Relaxed structures: amorphous In33Ga29Zn21Sn17 oxide

A learned potential made each cell by melting and quenching, and DFT then relaxed it at 0 K.

A cell of the glass, with its volume free (Ga11In13O58Sn7Zn8), relaxed in r2SCAN+rVV10:
97
Lattice="10.7572 0 0 0 10.7572 0 0 0 10.7572" pbc="T T T"
Ga 8.133 4.251 0.198
O 3.461 8.129 0.214
O 9.255 9.721 0.194
O 6.273 7.507 0.34
O 1.947 0.093 0.533
O 0.957 7.657 0.704
O 7.734 2.547 0.804
Ga 8.002 8.431 0.794
Zn 8.846 0.711 0.959
O 6.832 9.937 1.017
Ga 3.655 1.355 1.166
Zn 0.336 5.926 1.169
O 10.253 2.068 1.349
Sn 5.272 5.926 1.259
O 9.306 5.009 1.389
Sn 2.206 9.066 1.521
O 4.094 10.277 1.595
Zn 1.045 1.177 1.899
O 5.52 1.629 1.902
O 2.591 2.272 2.302
O 6.52 4.623 2.341
Ga 5.776 10.565 2.357
O 8.371 7.734 2.453
Ga 10.226 3.475 2.553
O 3.746 5.415 2.61
O 0.764 4.807 2.672
Sn 7.059 2.696 2.826
O 5.698 7.211 2.938
O 8.168 0.926 2.956
O 0.828 10.191 2.97
In 8.136 5.764 3.088
O 2.716 8.228 3.315
In 2.42 3.962 3.549
O 8.68 3.813 3.71
Ga 7.209 8.349 3.82
Sn 4.038 6.853 4.006
O 6.002 9.765 3.955
In 9.989 0.466 4.078
O 0.168 2.499 4.071
O 6.19 2.17 4.512
O 8.578 9.486 4.721
In 1.56 9.259 4.776
O 7.757 6.822 4.911
In 7.114 0.426 5.137
O 2.911 2.879 5.238
O 2.66 5.873 5.217
O 5.267 4.905 5.431
O 0.255 7.927 5.604
O 8.951 1.24 5.748
Zn 4.922 3.034 5.66
In 9.788 3.282 5.698
O 3.221 10.079 5.734
O 0.761 0.277 5.776
O 4.792 7.528 5.774
Sn 2.589 1.181 6.227
Zn 7.031 5.457 6.247
In 9.047 8.093 6.229
O 7.976 3.803 6.567
Zn 1.299 6.766 6.68
O 6.364 10.234 6.73
O 4.553 1.522 6.824
Sn 4.057 5.82 6.787
O 0.3 5.117 7.1
In 4.586 9.161 7.07
In 10.063 0.582 7.482
O 10.677 2.57 7.452
O 8.435 6.509 7.529
O 2.953 7.187 7.817
O 8.834 9.374 7.942
O 3.437 4.313 8.025
O 5.711 5.689 7.987
O 2.336 1.658 8.207
Ga 7.813 2.958 8.175
In 1.466 3.633 8.313
Ga 7.223 10.343 8.347
O 8.288 1.213 8.516
O 0.344 7.502 8.647
Ga 4.456 1.281 8.651
Sn 9.982 5.817 8.714
O 6.094 8.64 8.655
O 6.044 2.951 8.818
O 3.745 10.173 8.765
O 0.338 10.258 8.854
In 6.988 6.844 9.152
O 8.857 4.181 9.261
Ga 4.958 4.414 9.267
Zn 2.016 0.02 9.357
O 5.969 0.359 9.541
Ga 10.03 8.866 9.453
In 2.291 6.805 9.816
O 0.851 5.098 9.882
O 8.874 7.231 10.127
O 4.102 2.149 10.316
In 5.093 9.316 10.432
O 6.516 5.032 10.496
O 3.972 5.453 10.503
Zn 6.172 1.918 10.64

A cell of the glass, with its volume free (Ga12In14O62Sn7Zn9), relaxed in r2SCAN+rVV10:
104
Lattice="11.0041 0 0 0 11.0041 0 0 0 11.0041" pbc="T T T"
Sn 1.298 7.56 0.049
O 0.417 1.184 0.143
O 10.289 3.957 0.058
O 8.274 1.716 0.418
Zn 5.82 9.226 0.362
Sn 6.525 6.298 0.634
Ga 9.111 8.701 0.564
Ga 3.277 10.46 0.609
O 7.788 4.656 0.654
O 2.718 3.816 0.814
Ga 9.543 5.575 0.949
Zn 1.981 1.894 1.093
O 5.67 2.405 1.12
O 10.91 8.709 1.124
O 8.366 7.103 1.174
O 7.648 9.705 1.213
Zn 6.792 0.712 1.371
In 10.067 2.175 1.475
O 4.849 10.378 1.585
O 2.148 6.678 1.749
O 5.729 7.793 1.836
O 5.408 5.177 1.944
Zn 4.24 3.469 1.996
O 2.218 10.82 2.079
Sn 1.419 4.75 2.197
O 9.707 0.314 2.444
O 0.855 2.829 2.455
In 6.955 3.716 2.524
O 10.517 5.367 2.53
In 0.347 10.201 2.484
In 4.158 6.659 3.02
O 8.763 2.806 3.073
In 7.067 9.055 3.164
O 6.7 0.27 3.305
O 3.037 4.692 3.346
Zn 3.731 10.273 3.269
O 5.239 3.067 3.729
O 7.698 5.216 3.864
Zn 9.487 4.371 4.059
In 8.688 0.771 4.16
O 3.73 8.511 4.213
O 3.71 0.823 4.353
O 0.544 9.93 4.476
O 6.258 7.75 4.588
Sn 5.614 1.278 4.723
O 8.365 9.623 4.736
Ga 3.917 3.951 4.888
O 4.723 5.684 5.002
Zn 1.899 8.66 4.995
Ga 6.585 5.961 5.08
O 7.345 1.899 5.426
O 1.284 6.924 5.36
O 10.46 4.52 5.658
O 9.888 1.177 5.824
Ga 5.062 8.646 5.762
O 5.312 10.517 6.004
O 2.592 4.209 6.127
O 4.677 2.522 6.212
Ga 10.749 6.281 6.193
Sn 0.368 10.916 6.248
O 1.459 1.59 6.263
In 3.321 0.796 6.489
Zn 0.856 3.398 6.505
Ga 8.343 9.038 6.515
O 2.158 9.897 6.537
O 9.078 7.081 6.653
O 6.81 5.345 6.833
In 2.702 6.15 6.789
O 10.171 9.423 7.002
O 6.531 8.324 7.147
In 8.397 1.629 7.2
O 3.916 7.954 7.247
In 5.531 3.78 7.629
O 7.855 10.627 7.631
O 0.764 5.883 7.697
Ga 8.222 5.974 7.885
O 4.304 5.493 8.105
In 5.895 10.394 8.199
O 3.93 0.108 8.366
O 7.15 2.793 8.397
O 0.707 11.001 8.495
O 9.297 4.709 8.636
Sn 5.45 7.155 8.589
In 2.656 9.459 8.578
O 0.933 3.219 8.673
Ga 10.587 9.492 8.798
O 9.49 1.652 9.006
O 0.94 8.32 9.14
Ga 0.332 1.608 9.37
O 4.647 3.171 9.432
Sn 0.176 4.97 9.382
O 7.224 6.54 9.377
O 5.335 8.889 9.568
O 9.172 9.547 9.936
Zn 8.318 0.304 10.001
In 8.378 3.31 10.006
O 6.28 0.396 10.112
In 3.609 4.763 10.148
O 1.903 5.842 10.083
Ga 5.012 1.717 10.465
O 4.89 6.374 10.497
O 10.51 6.541 10.641
O 2.796 8.947 10.733
O 3.311 1.115 10.871

A cell of the glass, with its volume free (Ga12In14O62Sn7Zn9), relaxed in r2SCAN+rVV10:
104
Lattice="10.924 0 0 0 10.924 0 0 0 10.924" pbc="T T T"
O 9.064 3.926 0.026
O 8.016 9.001 0.001
Zn 9.98 2.238 0.137
O 1.85 8.099 0.066
Ga 0.182 7.227 0.179
O 4.741 1.211 0.274
O 2.035 0.652 0.556
Sn 5.502 10.151 0.639
O 0.952 5.517 0.68
O 9.342 6.567 0.714
O 5.187 4.218 0.901
Sn 7.458 7.304 0.946
O 2.631 3.645 1.198
O 5.729 8.195 1.318
In 1.737 9.606 1.433
O 10.717 8.692 1.473
Sn 3.442 1.886 1.612
In 9.03 10.079 1.641
Zn 3.67 5.349 1.682
O 0.101 2.525 1.771
Ga 8.736 4.36 1.76
O 6.933 10.808 1.934
Ga 0.767 4.24 2.035
O 3.821 10.04 2.056
O 7.343 5.645 2.204
Ga 6.134 4.217 2.447
O 7.551 2.998 2.451
O 3.379 6.853 2.742
O 8.227 8.261 2.694
Zn 4.568 8.247 2.832
O 10.083 4.907 2.864
Ga 6.79 1.376 2.973
O 4.972 1.818 3.002
O 9.696 0.432 3.128
Ga 0.507 1.27 3.104
In 9.914 6.972 3.061
O 2.415 1.605 3.287
O 1.279 10.313 3.414
O 1.749 4.577 3.567
O 4.985 4.478 3.804
O 0.758 7.552 3.947
In 3.461 10.734 4.046
Zn 2.265 6.317 4.177
O 5.207 9.188 4.449
In 7.159 8.009 4.476
O 0.066 2.252 4.66
O 7.208 1.136 4.77
Zn 4.453 2.783 4.784
O 8.91 6.835 4.949
Ga 1.081 3.729 5.019
In 9.25 1.161 5.086
Sn 0.739 9.171 5.064
Zn 6.163 4.954 5.29
O 4.31 0.841 5.614
O 7.913 4.182 5.627
O 2.637 9.419 5.599
O 5.899 6.821 5.651
O 7.912 9.428 5.772
O 2.682 3.235 5.873
O 10.559 10.6 5.869
O 2.775 6.319 6.065
In 4.097 7.949 6.092
In 6.184 10.695 6.109
O 0.015 4.807 6.154
Ga 9.108 5.467 6.223
O 5.347 3.585 6.458
O 10.863 8.121 6.644
Zn 2.862 1.431 6.708
Ga 9.046 8.531 6.98
O 9.383 1.767 7.21
In 3.667 4.601 7.211
In 7.419 3.011 7.303
O 5.435 9.044 7.334
O 1.139 1.542 7.534
O 6.368 1.219 7.604
O 8.333 6.918 7.606
Zn 6.41 7.154 7.647
Ga 10.468 0.188 7.676
In 1.198 6.819 7.669
In 0 3.351 7.792
O 9.094 4.389 7.993
O 1.744 4.833 8.229
O 5.088 5.874 8.206
O 2.91 7.985 8.244
O 8.974 9.986 8.163
Zn 4.004 9.744 8.427
O 3.545 0.724 8.59
O 0.571 10.397 9.057
Sn 5.323 1.696 9.28
O 6.609 3.287 9.322
O 3.952 3.404 9.262
O 10.763 6.766 9.309
Sn 1.694 0.98 9.525
In 8.988 5.634 9.633
O 0.682 2.739 9.828
Ga 8.208 10.422 9.751
O 6.426 -0.001 9.884
Sn 5.435 4.865 9.926
Ga 3.341 7.661 10.047
In 2.108 4.401 10.213
O 6.978 6.202 10.199
O 4.278 9.231 10.259
O 3.715 5.94 10.569
O 9.291 0.49 10.874

A cell of the glass, with its volume free (Ga13In13O61Sn7Zn8), relaxed in r2SCAN+rVV10:
102
Lattice="10.7494 0 0 0 10.7494 0 0 0 10.7494" pbc="T T T"
O 6.328 3.65 0.312
O 2.027 7.648 0.281
O 4.335 6.146 0.359
O 8.083 1.361 0.583
Zn 5.602 7.571 0.652
O 9.068 4.114 0.844
Sn 0.11 7.829 0.794
Ga 0.126 4.611 0.914
O 0.553 2.808 1.134
Ga 2.721 5.815 1.091
O 7.165 6.305 1.109
Sn 8.623 10.095 1.097
In 2.604 2.169 1.27
Ga 6.247 1.354 1.565
Sn 9.485 2.307 1.732
Ga 6.884 4.545 1.868
O 2.713 4.104 2.001
O 9.128 8.34 1.981
O 10.02 0.374 2.083
O 10.709 6.14 2.076
O 5.178 8.603 2.187
O 7.054 10.552 2.342
O 0.944 8.662 2.506
O 4.751 1.884 2.617
Ga 8.188 6.892 2.587
O 2.227 0.498 2.658
O 7.24 2.753 2.77
O 2.543 6.504 2.853
O 5.403 4.773 3.135
Ga 0.678 10.407 3.071
O 8.256 5.153 3.204
In 3.546 8.36 3.404
Ga 6.271 9.342 3.601
O 9.955 2.677 3.656
Sn 0.766 7.044 3.791
Ga 5.681 3.056 3.909
In 2.846 4.481 3.984
O 7.085 7.512 3.958
In 3.514 0.881 4.254
O 4.673 9.936 4.451
Sn 8.501 3.677 4.563
O 2.429 2.594 4.71
Ga 5.881 5.995 4.664
O 4.39 7.02 4.723
O 10.68 10.283 4.725
O 2.003 8.237 4.93
Zn 9.739 1.115 5.07
O 1.295 5.524 5.123
O 9.984 7.248 5.094
O 7.32 9.851 5.151
O 6.681 4.277 5.281
O 5.124 2.014 5.436
O 8.034 1.908 5.464
O 4.059 4.721 5.726
In 8.158 8.122 5.942
O 2.457 0.099 6.029
O 9.28 4.506 6.178
In 6.594 0.665 6.282
In 3.064 6.582 6.271
Zn 1.644 2.019 6.382
O 6.482 6.651 6.421
In 0.84 9.306 6.393
Sn 10.648 5.9 6.704
O 10.566 1.713 6.756
Ga 4.458 3.261 6.755
In 7.43 4.956 7.327
O 4.075 8.189 7.31
O 9.687 9.439 7.315
Ga 3.498 9.995 7.26
O 1.257 7.273 7.37
O 8.97 6.747 7.525
O 2.965 2.695 7.701
O 4.901 0.284 7.857
O 0.705 4.439 7.904
O 7.038 8.861 7.881
Zn 9.501 0.505 7.958
Ga 5.76 7.496 8.015
O 5.801 3.495 8.06
O 7.492 0.769 8.272
Zn 10.197 3.022 8.279
O 3.403 5.759 8.407
O 2.004 9.666 8.402
O 8.501 3.951 8.865
Ga 2.229 4.33 8.963
O 6.537 6.086 9.047
In 8.988 8.325 8.979
In 2.806 7.768 9.16
Zn 3.774 1.618 9.275
Sn 6.154 10.151 9.286
O 10.268 1.438 9.452
In 7.264 2.432 9.583
O 4.989 8.494 9.674
Zn 0.951 0.175 9.805
In 5.022 4.745 9.772
O 3.429 3.393 10.131
Zn 8.252 5.496 10.249
O 9.705 6.814 10.233
O 7.562 9.232 10.415
O 2.606 0.754 10.516
O 5.643 1.001 10.465
O 1.429 5.182 10.526
O 10.281 9.521 10.511

A cell of the glass, with its volume free (Ga11In13O59Sn7Zn9), relaxed in r2SCAN+rVV10:
99
Lattice="10.7003 0 0 0 10.7003 0 0 0 10.7003" pbc="T T T"
Ga 10.162 4.596 0.023
Zn 3.859 3.903 0.14
In 7.809 7.852 0.111
O 3.622 7.989 0.211
Sn 0.056 9.402 0.228
Ga 2.039 6.63 0.405
O 6.324 9.274 0.549
O 8.756 3.584 0.612
O 5.659 3.458 0.659
In 3.204 10.145 0.696
O 0.903 5.081 1.022
O 2.252 1.381 1.111
In 7.133 4.881 1.089
Ga 6.187 1.82 1.204
Zn 8.738 0.509 1.436
O 9.144 9.232 1.475
O 4.781 0.655 1.636
O 8.446 6.643 1.863
Zn 4.267 7.321 1.893
O 1.312 9.599 1.88
O 3.442 4.216 2.113
O 2.363 6.724 2.283
O 5.679 6.03 2.358
Zn 6.004 10.017 2.441
O 7.288 1.292 2.577
O 9.836 1.556 2.693
In 3.434 1.998 2.795
Sn 1.582 4.76 2.898
Ga 8.841 8.213 3.083
O 7.61 4.09 3.191
O 4.645 8.68 3.232
In 0.88 0.714 3.29
Ga 4.859 4.647 3.313
Zn 1.502 8.169 3.301
Ga 8.696 5.552 3.441
O 1.612 2.828 3.544
O 7.345 9.173 3.542
O 5.145 2.875 3.642
O 10.356 4.92 3.619
O 2.823 0.265 3.836
Sn 8.519 2.412 3.893
O 10.409 8.172 4.001
In 6.077 7.318 4.164
O 8.056 6.834 4.529
O 5.391 0.297 4.716
O 1.923 5.487 4.759
O 4.835 5.641 4.881
O 2.437 8.376 5.021
Sn 3.927 9.7 4.986
O 10.693 0.26 5.15
Zn 7.126 10.196 5.227
Ga 5.577 2.082 5.269
O 7.514 1.454 5.396
O 9.517 3.103 5.558
Zn 10.216 9.137 5.631
In 0.222 4.658 5.666
O 5.657 8.46 5.85
O 6.492 3.564 6.229
In 2.637 6.754 6.261
O 4.125 2.542 6.361
Ga 5.115 4.738 6.518
O 8.3 9.327 6.487
In 0.162 1.641 6.631
O 1.315 3.32 6.809
O 3.491 10.284 6.887
Ga 7.058 7.935 7.037
Ga 7.553 2.212 7.21
O 3.521 5.171 7.329
O 0.841 5.876 7.424
O 8.526 6.797 7.374
O 0.323 9.018 7.457
O 5.897 6.173 7.559
O 6.104 1.014 7.887
Sn 3.858 1.334 7.883
O 9.161 1.258 7.892
O 1.7 0.936 8.003
O 2.973 7.884 8.027
Ga 2.07 9.573 8.015
Zn 9.237 10.068 8.032
Sn 2.02 4.344 8.379
In 7.6 5.353 8.546
In 10.298 7.23 8.48
O 7.865 3.378 8.605
O 6.323 8.585 8.678
In 4.614 7.109 9.116
O 3.2 2.841 9.249
O 0.466 3.533 9.505
Sn 6.161 10.404 9.51
O 4.223 0.158 9.573
O 9.197 8.88 9.551
Zn 8.8 2.163 9.821
O 9.234 5.934 9.84
O 3.036 5.497 9.94
O 1.691 9.988 9.871
In 1.282 1.598 10.007
O 6.481 6.229 10.255
O 0.651 7.54 10.364
O 10.132 0.705 10.618
O 7.28 1.038 10.554

A cell of the glass, with its volume free (Ga12In14O61Sn7Zn8), relaxed in r2SCAN+rVV10:
102
Lattice="10.9257 0 0 0 10.9257 0 0 0 10.9257" pbc="T T T"
In 7.343 2.581 0.027
O 2.107 4.124 0.033
Zn 5.702 5.625 0.139
O 5.42 9.817 0.104
Ga 10.906 3.494 0.235
In 8.745 5.767 0.221
O 3.624 1.687 0.26
Zn 1.695 8.664 0.392
Zn 4.742 8.084 0.479
O 0.799 1.65 0.819
O 9.026 3.603 0.762
O 9.068 7.722 0.751
O 10.65 9.796 0.834
O 2.804 10.069 0.778
Ga 10.12 0.63 0.923
Sn 3.744 3.465 1.063
O 0.85 7.002 1.211
O 7.105 5.475 1.459
O 7.691 10.9 1.623
O 6.342 2.581 1.878
O 4.576 5.03 1.96
O 0.298 3.816 2.1
O 4.468 8.207 2.336
Sn 10.282 8.274 2.272
Ga 6.576 0.897 2.74
O 10.039 1.291 2.693
Ga 1.106 2.02 2.748
Zn 9.431 3.341 2.747
Zn 0.643 5.629 2.652
O 2.944 2.789 2.843
In 3.312 9.903 2.779
O 4.804 0.469 2.973
Sn 6.373 4.368 3.02
O 1.134 8.854 3.134
O 9.992 6.573 3.378
In 3.788 6.655 3.372
O 1.928 0.46 3.698
O 9.228 9.214 3.714
O 2.116 5.678 3.79
Ga 9.231 0.114 3.909
O 8.1 3.828 3.94
Ga 4.126 1.715 4.158
O 5.613 5.908 4.215
O 7.603 0.909 4.317
O 5.514 3.029 4.428
O 0.487 2.988 4.486
Zn 2.433 3.972 4.554
O 3.221 8.769 4.761
Sn 1.263 9.72 4.939
O 10.469 0.179 5.333
In 9.633 7.189 5.303
O 3.046 2.297 5.515
In 7.333 2.573 5.644
O 4.698 0.096 5.703
Zn 1.145 1.551 5.754
Ga 10.612 3.808 5.972
O 3.407 4.973 6.015
Sn 5.341 5.413 6.134
O 0.169 8.503 6.099
O 7.092 4.581 6.374
O 9.998 5.47 6.404
Sn 4.441 9.156 6.363
O 1.905 10.811 6.569
O 8.338 8.16 6.668
O 9.21 2.902 6.846
O 5.392 7.357 6.775
In 9.533 9.848 6.82
O 1.085 3.229 7.029
In 3.683 1.167 7.177
O 8.205 0.511 7.305
O 5.783 2.035 7.36
Ga 2.555 4.23 7.499
O 3.138 8.568 7.751
O 5.788 9.714 7.842
In 8.549 4.828 7.857
Ga 6.549 0.442 8.075
O 5.04 5.091 8.12
Zn 1.569 9.617 8.252
In 6.996 7.94 8.354
In 9.603 1.509 8.541
O 3.457 2.88 8.458
O 2.157 5.71 8.488
O 10.62 10.416 8.556
Ga 5.502 3.4 8.725
In 3.925 6.885 8.667
O 2.978 0.199 9.039
O 7.465 3.481 9.074
O 8.33 6.439 9.131
O 0.123 2.634 9.451
O 7.958 9.425 9.544
O 0.817 8.061 9.594
In 2.018 1.963 9.841
O 6.289 0.983 9.859
O 5.676 7.164 9.905
In 9.862 8.821 10
O 10.581 5.172 10.284
Sn 1.403 6.099 10.311
O 8.898 1.025 10.506
O 5.26 3.791 10.574
Ga 4.053 10.919 10.604
O 3.148 7.078 10.672
Ga 7.146 10.47 10.844
